Relaxed structures from a DFT study of interstitial H near the interface of Si4O5N2 on Si(001)

They can include metastable forms and reference structures, such as a clean host or a free molecule. Learned potentials proposed many of the starting structures, and made any amorphous part.

A periodic cell (H7N22O54Si154, charge -1), relaxed in r2SCAN:
237
Lattice="11.5491 0 0 0 11.5491 0 -0.5436 -0.5228 28.8671" pbc="T T T"
O 10.908 7.267 0.16
O 0.396 11.325 0.328
O 3.3 11.288 0.357
Si 10.309 11.4 0.52
Si 9.296 3.835 0.576
O 5.31 6.032 0.621
Si 2.362 7.313 0.645
Si 4.939 11.24 0.643
Si 2.187 3.539 0.685
Si 4.638 7.513 0.659
Si 5.187 3.283 0.836
Si 9.473 7.443 1.012
Si 1.842 11.249 1.181
Si 9.562 1.782 1.823
O 5.551 8.075 1.893
Si 1.78 5.513 2.028
Si 9.562 9.572 1.987
Si 5.476 1.455 2.146
Si 5.503 5.224 2.064
Si 1.84 1.771 2.222
Si 9.386 5.512 2.239
Si 1.801 9.248 2.309
Si 5.516 9.668 2.317
Si 7.579 1.718 3.271
Si 11.363 1.861 3.417
Si 7.407 5.594 3.449
Si 11.408 5.584 3.446
Si 7.612 9.655 3.399
Si 3.645 5.583 3.489
Si 11.379 9.48 3.515
Si 3.686 1.729 3.64
Si 3.622 9.58 3.71
Si 7.498 7.614 4.718
Si 7.581 -0.066 4.832
Si 7.504 3.64 4.756
Si 11.344 7.529 4.819
Si 11.346 11.454 4.795
Si 3.7 3.705 4.906
Si 11.379 3.712 4.859
Si 3.69 7.535 4.857
Si 3.634 11.444 5.048
Si 9.471 -0.091 6.211
Si 1.749 3.693 6.236
Si 5.638 3.673 6.221
Si 9.422 3.699 6.177
Si 1.733 7.542 6.181
Si 9.404 7.545 6.15
Si 5.626 7.56 6.182
Si 5.647 11.429 6.223
Si 1.661 -0.105 6.254
Si 9.415 5.636 7.547
Si 1.703 9.482 7.535
Si 9.437 9.49 7.522
Si 1.72 1.789 7.613
Si 5.622 1.768 7.599
Si 9.447 1.8 7.592
Si 1.741 5.639 7.577
Si 5.643 5.632 7.554
Si 5.612 9.485 7.554
Si 3.674 1.76 8.925
Si 3.693 5.639 8.919
Si 11.352 5.638 8.931
Si 3.642 9.502 8.873
Si 7.53 9.499 8.918
Si 11.355 9.493 8.909
Si 7.527 1.771 8.958
Si 11.364 1.787 8.967
Si 7.527 5.636 8.954
Si -0.176 -0.155 10.319
Si 3.655 -0.162 10.288
Si 7.518 -0.151 10.329
Si -0.178 3.704 10.302
Si 3.68 3.684 10.266
Si 7.513 3.692 10.289
Si -0.177 7.594 10.278
Si 3.656 7.603 10.258
Si 7.527 7.59 10.286
Si 1.768 3.666 11.644
Si 5.59 3.695 11.641
Si 9.432 3.652 11.626
Si 9.459 7.614 11.635
Si 5.578 7.667 11.617
Si 1.761 -0.164 11.695
Si 5.559 -0.152 11.67
Si 9.453 -0.147 11.69
Si 1.744 7.567 11.661
Si 9.476 5.621 12.851
Si 5.531 5.705 12.859
Si 5.557 1.766 13.027
Si 1.752 5.595 12.971
Si 1.742 1.762 13.068
Si 9.439 1.768 13.064
Si 1.8 9.469 13.088
Si 5.61 9.531 13.119
Si 9.445 9.502 13.083
Si 7.512 5.781 14.052
Si -0.218 5.445 14.258
Si 3.688 5.681 14.321
Si 7.475 1.731 14.392
Si 3.669 1.819 14.448
Si -0.156 9.426 14.409
Si -0.188 1.715 14.45
Si 3.709 9.466 14.538
Si 7.552 9.631 14.524
Si 7.323 3.865 15.297
Si -0.129 7.369 15.538
Si 7.526 7.556 15.601
Si -0.189 -0.231 15.822
Si 3.731 -0.094 15.829
Si -0.268 3.618 15.846
Si 3.607 3.814 15.759
Si 3.729 7.481 15.886
Si 7.616 -0.009 16.07
Si 9.062 3.863 16.759
Si 5.618 4.451 16.812
Si 9.483 7.089 16.786
Si 1.679 6.884 16.94
Si 1.742 0.177 17.04
Si 5.775 6.804 16.958
H 1.725 1.675 17.058
Si 1.699 4.375 17.079
Si 5.575 -0.037 17.326
N 9.282 5.433 17.421
Si 9.676 -0.038 17.491
O 8.299 2.765 17.797
O 1.363 7.85 18.241
O 5.357 10.113 18.224
N 5.645 1.346 18.449
O 6.036 3.958 18.361
N 9.77 7.635 18.427
O 6.277 6.979 18.517
O 9.47 10.235 18.476
O 10.236 1.116 18.552
Si 6.896 2.603 18.623
O 1.981 3.708 18.564
Si 9.695 6.006 18.957
Si 1.839 -0.056 19.375
Si 9.382 8.935 19.436
O 11.129 5.44 19.464
N 3.555 -0.105 19.632
O 3.41 8.666 19.576
Si 4.423 9.939 19.567
Si 1.8 8.373 19.7
Si 4.534 1.32 19.814
Si 7.131 7.059 19.897
N 1.04 1.485 19.966
Si 1.918 3.037 20.044
N 7.793 8.663 20.025
Si 10.863 1.32 20.055
O 7.396 2.322 20.127
N 8.476 5.918 20.129
N 1.179 9.989 20.067
N 3.478 2.524 20.59
O 1.35 7.098 20.688
O 7.552 -0.301 20.813
Si 0.434 5.699 20.829
O 10.366 9.025 20.777
O 5.408 9.703 20.826
O 10.603 -0.008 20.932
O 10.141 2.5 20.908
H 6.132 6.83 20.941
O 1.314 4.291 20.983
Si 7.013 9.743 21.083
Si -0.105 10.189 21.201
Si 7.043 1.184 21.252
N 5.363 1.157 21.365
Si 9.003 5.646 21.74
N 10.735 5.872 22.03
H 2.894 0.522 22.102
Si 3.874 1.611 22.099
O 8.613 4.154 22.23
Si 9.25 2.674 22.279
O 7.997 1.648 22.471
O 8.084 6.704 22.55
O 7.319 9.278 22.615
O 0.547 10.358 22.684
Si 7.226 7.822 23.331
O 5.638 7.44 23.371
O 10.177 2.453 23.572
O 3.941 2.045 23.667
Si 10.952 6.164 23.723
H 1.145 4.633 23.766
O 10.811 7.752 24.069
Si 1.017 10.883 24.179
H 7.066 4.382 24.326
N 0.844 5.443 24.293
O 3.234 8.117 24.34
O 2.526 -0.079 24.38
O 9.625 5.544 24.444
O 0.062 0.557 24.614
Si 4.708 7.528 24.697
Si 3.594 1.025 24.938
Si 10.495 1.667 24.95
N 7.837 7.753 24.925
N 0.885 9.486 25.148
N 7.094 4.955 25.158
Si 8.372 6.084 25.326
O 4.938 0.257 25.406
O 4.59 6.04 25.373
Si 10.909 8.755 25.352
O 9.796 9.92 25.433
O 9.216 0.92 25.603
Si 2.199 8.49 25.557
N 5.385 8.633 25.825
O 11.02 2.773 25.985
Si 1.342 5.519 25.956
Si 7.066 8.838 26.045
N 7.281 10.559 26.037
O 3.056 1.905 26.178
Si 5.72 5.147 26.164
O 1.792 7.052 26.168
O 2.451 4.389 26.29
Si 8.909 11.017 26.258
Si 5.936 -0.075 26.665
O 10.866 7.906 26.717
O 2.963 9.325 26.698
N 5.083 3.682 26.8
N 8.866 6.147 26.944
Si 3.389 3.28 27.025
N -0.014 5.24 26.987
Si 4.474 9.098 27.198
O 6.488 1.315 27.293
Si -0.394 3.606 27.36
O 6.301 6.045 27.391
Si 10.458 6.499 27.425
O 7.472 8.383 27.555
O 9.24 11.016 27.846
Si 6.068 2.761 27.939
N 5.093 10.557 27.887
Si 7.627 6.794 27.954
O 0.722 2.831 28.215
O 9.875 3.578 28.313
O 4.497 7.901 28.256
O 7.422 3.453 28.491
H 2.237 5.718 28.453
H 1.128 7.646 28.524
N 3.183 2.997 28.743

A periodic cell (H7N22O54Si154, charge -1), relaxed in r2SCAN:
237
Lattice="11.5491 0 0 0 11.5491 0 -0.5436 -0.5228 28.8671" pbc="T T T"
O 10.912 7.252 0.157
O 3.307 11.332 0.348
O 0.405 11.378 0.328
Si 2.259 4.019 0.447
Si 10.316 11.436 0.516
Si 9.307 3.841 0.567
O 5.106 6.015 0.611
Si 4.942 11.253 0.643
Si 4.533 7.529 0.685
Si 5.171 3.235 0.806
Si 9.48 7.436 1.01
Si 2.241 7.628 1.104
Si 1.855 11.468 1.165
Si 9.586 1.804 1.831
O 5.544 8.064 1.853
Si 5.424 5.202 2.039
Si 9.565 9.579 1.964
Si 1.868 2.029 2.111
Si 5.486 1.449 2.164
Si 9.375 5.513 2.247
Si 1.734 5.607 2.193
Si 5.53 9.657 2.294
Si 1.82 9.511 2.401
Si 7.592 1.724 3.268
Si 11.426 1.887 3.384
Si 7.364 5.597 3.411
Si 7.618 9.651 3.389
Si 11.35 5.594 3.534
Si 11.341 9.484 3.535
Si 3.645 1.738 3.6
Si 3.643 5.574 3.566
Si 3.69 9.586 3.761
Si 7.492 3.651 4.743
Si 7.49 7.609 4.707
Si 7.587 -0.064 4.822
Si 11.361 -0.062 4.782
Si 3.697 3.673 4.93
Si 11.364 3.692 4.887
Si 3.705 7.534 4.899
Si 11.325 7.545 4.863
Si 3.643 -0.069 5.053
Si 5.657 -0.108 6.224
Si 9.478 -0.091 6.199
Si 1.742 3.689 6.249
Si 5.64 3.674 6.228
Si 9.403 3.7 6.183
Si 1.731 7.548 6.202
Si 5.643 7.576 6.204
Si 9.38 7.56 6.169
Si 1.666 -0.104 6.254
Si 1.704 9.49 7.545
Si 9.428 9.504 7.532
Si 1.718 1.786 7.622
Si 5.628 1.773 7.608
Si 9.44 1.797 7.59
Si 1.74 5.637 7.586
Si 5.646 5.635 7.558
Si 9.411 5.639 7.55
Si 5.62 9.502 7.564
Si 3.676 1.759 8.928
Si 3.695 5.641 8.921
Si 11.348 5.64 8.933
Si 3.645 9.507 8.877
Si 7.529 9.511 8.934
Si 11.351 9.495 8.912
Si 7.529 1.765 8.966
Si 11.359 1.785 8.968
Si 7.527 5.638 8.96
Si -0.18 -0.154 10.322
Si 3.655 -0.16 10.293
Si 7.516 -0.148 10.346
Si -0.18 3.704 10.301
Si 3.681 3.685 10.266
Si 7.516 3.692 10.289
Si -0.179 7.595 10.279
Si 3.657 7.605 10.258
Si 7.526 7.593 10.289
Si 1.767 3.665 11.641
Si 5.591 3.693 11.639
Si 9.433 3.652 11.627
Si 9.458 7.613 11.636
Si 5.577 7.667 11.617
Si 1.759 -0.165 11.695
Si 5.555 -0.153 11.679
Si 9.453 -0.148 11.697
Si 1.744 7.566 11.658
Si 9.476 5.621 12.85
Si 5.531 5.703 12.856
Si 5.555 1.766 13.028
Si 1.752 5.593 12.968
Si 1.742 1.761 13.066
Si 9.439 1.768 13.065
Si 1.799 9.466 13.085
Si 5.609 9.527 13.121
Si 9.445 9.498 13.084
Si 7.511 5.78 14.05
Si -0.217 5.441 14.255
Si 3.689 5.677 14.318
Si -0.188 1.712 14.448
Si 7.475 1.728 14.389
Si 3.667 1.816 14.447
Si -0.156 9.42 14.405
Si 3.706 9.46 14.535
Si 7.552 9.625 14.522
Si 7.323 3.862 15.292
Si -0.13 7.364 15.535
Si 7.524 7.551 15.602
Si -0.191 -0.237 15.814
Si 3.728 -0.101 15.823
Si -0.267 3.615 15.841
Si 3.606 3.811 15.756
Si 3.728 7.475 15.884
Si 7.617 -0.016 16.061
Si 9.063 3.857 16.751
Si 5.618 4.445 16.807
Si 9.482 7.081 16.783
Si 1.678 6.879 16.935
Si 1.74 0.171 17.032
Si 5.774 6.797 16.957
H 1.723 1.67 17.051
Si 1.697 4.372 17.073
Si 5.576 -0.048 17.311
N 9.28 5.425 17.418
Si 9.674 -0.048 17.482
O 8.302 2.755 17.782
O 1.36 7.844 18.235
O 5.363 10.104 18.214
N 5.645 1.34 18.426
O 6.04 3.95 18.354
N 9.77 7.625 18.424
O 10.238 1.106 18.539
O 6.275 6.966 18.517
O 9.464 10.225 18.467
Si 6.899 2.593 18.607
O 1.978 3.704 18.557
Si 9.695 5.997 18.954
Si 1.839 -0.064 19.365
Si 9.379 8.927 19.429
O 11.13 5.431 19.459
N 3.556 -0.114 19.611
O 3.411 8.658 19.564
Si 4.425 9.93 19.555
Si 1.801 8.367 19.693
Si 4.536 1.312 19.788
Si 7.131 7.046 19.896
Si 10.864 1.312 20.042
N 1.041 1.479 19.956
Si 1.919 3.03 20.035
N 7.792 8.65 20.02
O 7.402 2.304 20.108
N 8.478 5.908 20.129
N 1.181 9.982 20.06
N 3.482 2.513 20.572
O 1.353 7.091 20.68
O 7.558 -0.317 20.806
Si 0.437 5.692 20.822
O 10.365 9.017 20.768
O 5.407 9.694 20.817
O 10.604 -0.015 20.921
O 10.136 2.494 20.887
H 6.135 6.818 20.942
O 1.32 4.285 20.978
Si 7.012 9.73 21.078
Si 7.046 1.169 21.234
Si -0.106 10.181 21.191
N 5.365 1.138 21.335
Si 9.008 5.637 21.741
N 10.741 5.867 22.027
H 2.89 0.506 22.073
Si 3.879 1.587 22.071
O 8.623 4.143 22.229
Si 9.251 2.659 22.263
O 7.991 1.641 22.455
O 8.087 6.691 22.555
O 7.315 9.264 22.61
O 0.539 10.341 22.675
Si 7.225 7.811 23.332
O 5.637 7.431 23.376
O 10.187 2.41 23.543
O 3.97 2.005 23.638
H 1.275 4.752 23.701
Si 10.959 6.159 23.72
O 10.786 7.743 24.07
Si 1.02 10.857 24.168
O 2.535 -0.113 24.345
H 7.09 4.359 24.34
N 0.867 5.469 24.287
O 3.228 8.072 24.349
O 9.64 5.528 24.445
O 0.07 0.529 24.62
Si 4.709 7.5 24.706
Si 3.603 0.989 24.904
Si 10.493 1.638 24.931
N 7.833 7.742 24.928
N 0.885 9.455 25.131
N 7.115 4.947 25.16
Si 8.386 6.078 25.321
O 4.937 0.225 25.408
O 4.611 6.01 25.373
Si 10.907 8.739 25.354
O 9.795 9.902 25.444
O 9.207 0.895 25.577
Si 2.199 8.47 25.564
N 5.375 8.602 25.845
O 10.992 2.76 25.957
Si 1.36 5.51 25.951
N 7.279 10.533 26.041
O 3.049 1.897 26.108
Si 7.056 8.816 26.055
Si 5.742 5.123 26.167
O 1.828 7.037 26.23
O 2.487 4.39 26.267
Si 8.905 11.002 26.255
Si 5.936 -0.101 26.668
O 10.89 7.898 26.726
O 2.956 9.362 26.666
N 5.121 3.641 26.761
N -0.021 5.232 26.946
N 8.868 6.152 26.941
Si 3.425 3.246 26.969
Si 4.447 9.084 27.201
O 6.499 1.282 27.299
Si -0.414 3.598 27.327
O 6.295 6.011 27.422
Si 10.464 6.486 27.419
O 7.451 8.362 27.569
O 9.24 11.018 27.843
Si 6.08 2.735 27.936
N 5.096 10.527 27.895
Si 7.626 6.774 27.96
O 0.68 2.833 28.211
O 4.355 7.867 28.24
O 9.845 3.605 28.271
O 7.418 3.442 28.505
H 1.917 4.859 28.634
H 1.169 7.3 28.61
N 3.223 2.891 28.663

A periodic cell (H7N22O54Si154, charge +1), relaxed in r2SCAN:
237
Lattice="11.5491 0 0 0 11.5491 0 -0.5436 -0.5228 28.8671" pbc="T T T"
O 10.925 7.262 0.166
O 3.3 11.335 0.326
O 0.401 11.361 0.303
Si 2.258 3.195 0.451
Si 10.3 11.419 0.489
Si 9.325 3.833 0.577
O 5.048 6.013 0.58
Si 4.555 7.553 0.636
Si 4.952 11.243 0.612
Si 5.256 3.278 0.81
Si 9.476 7.449 0.992
Si 2.264 7.718 1.005
H 1.792 4.69 1.138
Si 1.845 11.35 1.121
Si 9.547 1.783 1.809
O 5.544 8.058 1.827
Si 9.55 9.582 1.948
Si 5.43 5.243 2.022
Si 5.509 1.452 2.121
Si 9.327 5.528 2.221
Si 1.832 1.804 2.275
Si 1.721 5.832 2.253
Si 5.537 9.653 2.277
Si 1.813 9.479 2.439
Si 7.586 1.724 3.276
Si 11.321 1.889 3.413
Si 7.348 5.618 3.418
Si 7.615 9.656 3.385
Si 11.289 5.607 3.509
Si 11.312 9.485 3.528
Si 3.731 1.746 3.626
Si 3.664 5.583 3.557
Si 3.71 9.584 3.754
Si 7.48 3.66 4.736
Si 7.481 7.622 4.711
Si 7.578 -0.065 4.822
Si 11.355 -0.073 4.795
Si 3.685 3.692 4.939
Si 11.364 3.716 4.886
Si 3.696 7.546 4.91
Si 11.322 7.555 4.865
Si 3.644 -0.078 5.057
Si 5.658 -0.105 6.232
Si 9.466 -0.086 6.204
Si 5.638 3.684 6.229
Si 9.392 3.714 6.177
Si 1.723 7.552 6.209
Si 5.641 7.575 6.21
Si 9.372 7.557 6.17
Si 1.666 -0.096 6.257
Si 1.734 3.694 6.257
Si 1.702 9.497 7.548
Si 9.43 9.505 7.531
Si 1.715 1.791 7.627
Si 5.62 1.78 7.608
Si 9.44 1.808 7.586
Si 1.736 5.642 7.593
Si 5.642 5.638 7.566
Si 9.407 5.642 7.556
Si 5.61 9.503 7.568
Si 3.673 1.766 8.933
Si 3.691 5.645 8.927
Si 11.345 5.643 8.938
Si 3.641 9.512 8.883
Si 7.527 9.512 8.93
Si 11.349 9.501 8.915
Si 7.526 1.775 8.962
Si 11.354 1.792 8.97
Si 7.524 5.641 8.965
Si 3.653 -0.154 10.296
Si -0.183 -0.148 10.324
Si 7.514 -0.142 10.339
Si -0.181 3.708 10.306
Si 3.679 3.69 10.271
Si 7.514 3.696 10.293
Si -0.179 7.6 10.28
Si 3.655 7.609 10.262
Si 7.525 7.598 10.29
Si 1.766 3.669 11.645
Si 5.59 3.698 11.643
Si 9.432 3.656 11.63
Si 9.457 7.618 11.636
Si 5.577 7.673 11.618
Si 1.757 -0.159 11.696
Si 5.556 -0.147 11.677
Si 9.45 -0.143 11.695
Si 1.743 7.57 11.661
Si 9.476 5.627 12.851
Si 5.531 5.709 12.857
Si 5.556 1.771 13.029
Si 1.752 5.598 12.97
Si 1.742 1.766 13.068
Si 9.44 1.772 13.066
Si 1.801 9.471 13.085
Si 5.61 9.533 13.12
Si 9.444 9.503 13.082
Si 7.511 5.787 14.05
Si -0.217 5.447 14.255
Si 3.689 5.684 14.319
Si -0.186 1.715 14.449
Si 7.476 1.733 14.389
Si 3.669 1.82 14.448
Si -0.155 9.425 14.401
Si 3.708 9.465 14.535
Si 7.552 9.63 14.52
Si 7.325 3.868 15.29
Si -0.128 7.372 15.533
Si 7.524 7.557 15.602
Si -0.185 -0.236 15.81
Si 3.732 -0.097 15.824
Si -0.265 3.62 15.84
Si 3.608 3.817 15.754
Si 3.729 7.482 15.885
Si 7.621 -0.011 16.058
Si 9.067 3.864 16.749
Si 5.621 4.45 16.808
Si 9.485 7.09 16.78
Si 1.678 6.889 16.938
Si 1.743 0.172 17.032
H 1.724 1.67 17.047
Si 5.776 6.803 16.959
Si 1.699 4.381 17.07
Si 5.583 -0.047 17.311
N 9.288 5.432 17.412
Si 9.679 -0.045 17.474
O 8.307 2.76 17.775
O 1.359 7.853 18.239
O 5.37 10.106 18.213
N 5.655 1.343 18.422
O 6.044 3.953 18.351
N 9.777 7.634 18.42
O 10.25 1.115 18.519
O 6.279 6.967 18.517
O 9.466 10.233 18.465
Si 6.906 2.597 18.604
O 1.98 3.712 18.55
Si 9.708 6.004 18.948
Si 1.846 -0.059 19.369
Si 9.384 8.934 19.426
O 11.141 5.438 19.456
N 3.564 -0.109 19.611
O 3.415 8.663 19.563
Si 4.431 9.933 19.554
Si 1.806 8.374 19.697
Si 4.545 1.315 19.781
Si 7.14 7.049 19.892
Si 10.871 1.323 20.023
N 1.049 1.485 19.952
Si 1.927 3.034 20.027
N 7.799 8.652 20.02
O 7.411 2.308 20.105
N 8.492 5.912 20.126
N 1.189 9.99 20.076
N 3.491 2.52 20.562
O 1.362 7.096 20.686
O 7.564 -0.316 20.808
Si 0.455 5.694 20.812
O 10.366 9.028 20.77
O 5.411 9.694 20.819
O 10.601 0.001 20.905
O 10.142 2.509 20.863
H 6.154 6.815 20.948
O 1.335 4.29 20.976
Si 7.016 9.732 21.072
Si 7.052 1.172 21.229
Si -0.112 10.199 21.187
N 5.372 1.145 21.334
Si 9.026 5.631 21.728
N 10.761 5.856 22.029
H 2.895 0.524 22.081
Si 3.885 1.604 22.056
Si 9.259 2.658 22.238
O 8.638 4.146 22.236
O 8.002 1.643 22.449
O 8.118 6.676 22.572
O 7.322 9.259 22.609
O 0.506 10.386 22.69
Si 7.243 7.803 23.315
O 5.655 7.409 23.367
O 10.208 2.399 23.514
O 3.97 2.03 23.631
H 1.325 4.772 23.716
Si 10.978 6.15 23.712
O 10.808 7.735 24.064
Si 1.006 10.886 24.173
H 7.087 4.386 24.318
N 0.879 5.455 24.316
O 3.233 8.072 24.338
O 2.526 -0.092 24.355
O 9.679 5.519 24.473
O 0.082 0.559 24.691
Si 4.717 7.5 24.679
Si 3.6 1.012 24.88
Si 10.47 1.654 24.914
N 7.849 7.734 24.923
N 0.885 9.471 25.13
N 7.132 4.945 25.159
Si 8.408 6.075 25.31
Si 10.915 8.735 25.34
O 4.928 0.248 25.408
O 4.617 6.018 25.375
O 9.798 9.893 25.444
Si 2.204 8.491 25.542
O 9.189 0.898 25.555
N 5.388 8.61 25.814
O 10.879 2.819 25.952
Si 1.376 5.54 25.964
Si 7.07 8.815 26.029
N 7.28 10.535 26.026
O 3.051 1.937 26.092
Si 5.76 5.143 26.154
O 1.834 7.066 26.238
Si 8.905 11.005 26.228
O 2.512 4.461 26.389
Si 5.942 -0.096 26.642
O 2.965 9.379 26.65
O 10.897 7.881 26.715
N 5.138 3.659 26.771
Si 3.454 3.267 26.944
N 8.886 6.125 26.945
N 0.044 5.228 27.03
Si 4.461 9.098 27.156
O 6.499 1.281 27.297
Si -0.39 3.591 27.323
O 6.305 6.007 27.432
Si 10.475 6.481 27.425
O 7.463 8.364 27.549
O 9.239 11.033 27.824
Si 6.137 2.752 27.9
Si 7.641 6.78 27.94
N 5.101 10.533 27.875
O 0.763 2.681 28.033
O 4.382 7.881 28.203
O 7.524 3.425 28.397
O 10.024 3.592 28.451
H 1.137 7.383 28.539
N 3.249 2.889 28.665

A periodic cell (H7N22O54Si154, charge -1), relaxed in r2SCAN:
237
Lattice="11.5491 0 0 0 11.5491 0 -0.5436 -0.5228 28.8671" pbc="T T T"
O 10.93 7.254 0.168
O 0.405 11.349 0.276
O 3.299 11.321 0.319
Si 2.268 3.272 0.418
Si 10.312 11.418 0.499
Si 9.351 3.819 0.585
O 5.031 6.002 0.588
Si 4.943 11.239 0.625
Si 4.534 7.54 0.654
Si 5.265 3.259 0.794
H 1.909 4.677 1.037
Si 9.487 7.438 1.011
Si 2.25 7.706 1.046
Si 1.841 11.368 1.127
Si 9.558 1.775 1.824
O 5.559 8.061 1.807
Si 5.402 5.217 2.03
Si 9.552 9.582 1.957
Si 5.508 1.448 2.124
Si 1.835 1.834 2.224
Si 9.33 5.516 2.237
Si 1.679 5.891 2.349
Si 5.538 9.649 2.279
Si 1.808 9.494 2.426
Si 7.585 1.728 3.276
Si 11.352 1.897 3.403
Si 7.331 5.622 3.406
Si 7.614 9.651 3.385
Si 11.317 9.489 3.539
Si 3.709 1.752 3.606
Si 3.639 5.592 3.567
Si 11.277 5.644 3.555
Si 3.703 9.578 3.745
Si 7.465 3.671 4.735
Si 7.476 7.62 4.717
Si 7.579 -0.064 4.822
Si 11.352 -0.06 4.792
Si 3.679 3.688 4.927
Si 11.352 3.724 4.884
Si 3.692 7.538 4.903
Si 11.29 7.569 4.9
Si 3.642 -0.076 5.04
Si 5.651 -0.097 6.226
Si 9.464 -0.076 6.207
Si 1.726 3.702 6.249
Si 5.624 3.696 6.228
Si 9.382 3.725 6.174
Si 1.716 7.558 6.202
Si 5.635 7.588 6.216
Si 9.348 7.59 6.201
Si 1.666 -0.094 6.252
Si 1.695 9.498 7.545
Si 9.4 9.529 7.548
Si 1.708 1.798 7.62
Si 5.611 1.791 7.602
Si 9.427 1.821 7.582
Si 1.725 5.65 7.586
Si 5.63 5.65 7.564
Si 9.398 5.655 7.553
Si 5.604 9.518 7.573
Si 3.664 1.773 8.928
Si 11.337 5.649 8.93
Si 3.679 5.655 8.925
Si 3.632 9.522 8.884
Si 7.509 9.541 8.944
Si 11.337 9.512 8.911
Si 7.515 1.783 8.96
Si 11.343 1.798 8.962
Si 7.513 5.654 8.959
Si 3.643 -0.145 10.298
Si 11.353 -0.138 10.322
Si -0.187 3.715 10.302
Si 3.67 3.697 10.269
Si 7.503 3.707 10.289
Si -0.19 7.606 10.274
Si 3.644 7.617 10.263
Si 7.511 7.609 10.285
Si 7.497 -0.124 10.354
Si 1.758 3.675 11.643
Si 5.58 3.707 11.641
Si 9.423 3.663 11.624
Si 9.447 7.627 11.627
Si 5.568 7.681 11.616
Si 1.745 -0.151 11.694
Si 5.541 -0.133 11.685
Si 9.44 -0.134 11.697
Si 1.732 7.578 11.656
Si 9.467 5.636 12.845
Si 5.522 5.718 12.856
Si 5.541 1.783 13.031
Si 1.744 5.607 12.966
Si 1.735 1.772 13.068
Si 9.431 1.78 13.064
Si 1.789 9.478 13.078
Si 5.598 9.541 13.119
Si 9.434 9.508 13.077
Si 7.502 5.792 14.05
Si -0.226 5.455 14.251
Si 3.68 5.691 14.32
Si -0.196 1.722 14.447
Si 7.466 1.741 14.386
Si -0.165 9.428 14.396
Si 3.659 1.829 14.452
Si 3.694 9.469 14.532
Si 7.543 9.633 14.518
Si 7.317 3.874 15.292
Si -0.135 7.378 15.532
Si 7.516 7.561 15.605
Si -0.198 -0.233 15.806
Si 3.722 -0.094 15.821
Si -0.27 3.628 15.836
Si 3.6 3.823 15.758
Si 3.721 7.489 15.888
Si 7.615 -0.011 16.049
Si 9.065 3.869 16.742
Si 5.614 4.454 16.808
Si 9.479 7.094 16.778
Si 1.671 6.892 16.934
Si 1.731 0.173 17.027
Si 5.77 6.803 16.96
H 1.704 1.671 17.064
Si 1.69 4.39 17.065
Si 5.579 -0.05 17.297
N 9.284 5.436 17.416
Si 9.67 -0.046 17.468
O 8.309 2.765 17.778
O 1.352 7.855 18.242
O 5.374 10.107 18.216
N 5.652 1.343 18.41
O 6.04 3.953 18.356
N 9.776 7.634 18.424
O 10.243 1.112 18.521
O 1.971 3.716 18.55
O 6.277 6.963 18.525
O 9.461 10.236 18.471
Si 6.904 2.596 18.593
Si 9.709 6.005 18.947
Si 1.841 -0.063 19.359
Si 9.383 8.934 19.427
O 11.143 5.439 19.459
N 3.56 -0.112 19.604
O 3.414 8.663 19.566
Si 4.431 9.932 19.55
Si 1.805 8.373 19.696
Si 4.543 1.312 19.764
Si 7.143 7.042 19.893
Si 10.868 1.321 20.019
N 1.046 1.484 19.951
Si 1.925 3.033 20.02
N 7.799 8.647 20.024
O 7.41 2.298 20.095
N 8.498 5.908 20.13
N 1.188 9.988 20.08
N 3.491 2.516 20.551
O 1.366 7.094 20.688
O 7.565 -0.325 20.812
Si 0.458 5.691 20.814
O 10.364 9.03 20.773
O 5.409 9.691 20.819
O 10.601 0.001 20.907
O 10.137 2.507 20.858
O 1.338 4.286 20.976
H 6.16 6.807 20.952
Si 7.014 9.724 21.077
Si 7.049 1.166 21.218
Si -0.113 10.199 21.19
N 5.37 1.133 21.314
Si 9.033 5.63 21.733
Si 3.885 1.588 22.039
N 10.768 5.851 22.032
H 2.888 0.515 22.061
Si 9.258 2.651 22.236
O 8.643 4.142 22.238
O 7.992 1.644 22.441
O 8.124 6.679 22.567
O 7.321 9.253 22.612
O 0.501 10.383 22.693
Si 7.249 7.796 23.325
O 5.662 7.403 23.37
O 10.209 2.369 23.501
O 3.993 2.004 23.609
H 1.308 4.733 23.728
Si 10.99 6.141 23.719
O 10.821 7.727 24.064
Si 1.01 10.878 24.178
O 2.535 -0.106 24.331
H 7.11 4.37 24.319
N 0.891 5.442 24.316
O 3.244 8.057 24.334
O 9.683 5.513 24.464
O 0.092 0.556 24.696
Si 4.727 7.485 24.689
Si 3.615 0.992 24.866
Si 10.467 1.642 24.917
N 7.859 7.725 24.926
N 0.893 9.459 25.127
N 7.145 4.94 25.152
Si 8.421 6.065 25.32
Si 10.925 8.721 25.349
O 4.936 0.223 25.4
O 4.633 5.998 25.368
O 9.188 0.871 25.539
Si 2.215 8.478 25.541
O 9.808 9.878 25.453
N 5.392 8.589 25.825
O 10.841 2.829 25.934
O 3.056 1.936 26.042
Si 1.393 5.519 25.972
Si 7.073 8.798 26.041
N 7.283 10.515 26.025
Si 5.776 5.124 26.156
O 1.844 7.052 26.226
Si 8.906 10.988 26.239
O 2.541 4.448 26.375
Si 5.942 -0.116 26.649
O 2.975 9.375 26.636
O 10.912 7.856 26.711
N 5.166 3.634 26.751
Si 3.479 3.239 26.934
N 8.901 6.112 26.948
N 0.059 5.205 27.028
Si 4.461 9.078 27.172
O 6.51 1.262 27.281
Si -0.362 3.556 27.325
O 6.322 5.994 27.427
Si 10.494 6.459 27.437
O 7.476 8.345 27.553
O 9.235 11.03 27.828
O 0.809 2.623 27.944
Si 6.161 2.735 27.904
N 5.104 10.515 27.879
Si 7.657 6.761 27.956
O 4.354 7.849 28.195
O 7.566 3.397 28.371
O 10.069 3.558 28.469
N 3.291 2.82 28.616
H 1.167 7.333 28.553
